Crystal record: Y3InP2N2 (P4/mmm)

This crystal was built from Y3InN4 (Pm-3m; itself a randomly generated crystal) by replacing 50% of the N by P in an ordered pattern.

Method
Structure relaxed by r2SCAN in the program VASP. Relaxed separately: PBEsol (GPAW) and the machine-learned potential SevenNet-0.

Computing times, on virtual CPUs of a shared Intel Xeon server
Method | k-points | One run
r2SCAN (VASP) | 7×7×7 | not given
r2SCAN (GPAW) | 7×7×7 | 3.8 min on 8 CPUs
PBEsol (GPAW) | 7×7×7 | 3.2 min on 4 CPUs
SCAN (VASP) | 7×7×7 | not given
HSEsol (VASP) | 4×4×4 | not given
SevenNet-0 | n/a | under 1 s on 1 CPU
One run is the wall time to compute the 8-atom cell from scratch, at fixed geometry with those k-points, plus any analysis of its bands, orbitals and charges, which differs between methods.

A machine-learned potential finds that this structure, once disturbed, distorts and gains at least 112 meV per atom. The formation energy's elemental references include orthorhombic P. The density of states is a broadened average over interpolated bands, and can be 20% or more from the value at the Fermi level itself.

Structure
The crystal is tetragonal (P4/mmm). Its primitive cell in JSON:
{"lattice_angstrom": [[5.2478, 0.0, 0.0], [0.0, 5.4327, 0.0], [0.0, 0.0, 5.2478]], "species": ["P", "P", "N", "N", "Y", "Y", "Y", "In"], "fractional": [[0.0, 0.5, 0.5], [0.5, 0.5, 0.0], [0.0, 0.0, 0.0], [0.5, 0.0, 0.5], [0.5, 0.0, 0.0], [0.0, 0.5, 0.0], [0.0, 0.0, 0.5], [0.5, 0.5, 0.5]]}

Properties
Formation energy (eV/atom): r2SCAN gives −1.098, PBEsol gives −0.949, SevenNet-0 gives −0.961
Volume per atom (Å³): r2SCAN gives 18.70, PBEsol gives 18.17, SevenNet-0 gives 19.22
Bulk modulus (GPa): SevenNet-0 gives 107
Density of states within 0.4 eV of E_F (states/eV per atom): r2SCAN gives 0.15, PBEsol gives 0.17

It has no band gap in r2SCAN, and the states at the Fermi level are mainly N p and P p.

Stability
At 0 K, SevenNet-0 finds it unstable, with imaginary vibration at the zone centre (down to 170i cm⁻¹).